Relaxed crystal structures

Mn2Ge (P-3m1), relaxed in PBE:
{"group": "P-3m1", "cell": {"a": 4.127, "c": 5.002}, "sites": [["Mn", "1a", 0, 0, 0], ["Mn", "1b", 0, 0, 0.5], ["Mn", "2d", "1/3", "2/3", 0.1914], ["Ge", "2d", "1/3", "2/3", 0.704]]}

Mn2Si (P-3m1), relaxed in PBE:
{"group": "P-3m1", "cell": {"a": 3.994, "c": 4.871}, "sites": [["Mn", "1a", 0, 0, 0], ["Mn", "1b", 0, 0, 0.5], ["Mn", "2d", "1/3", "2/3", 0.1788], ["Si", "2d", "1/3", "2/3", 0.6836]]}
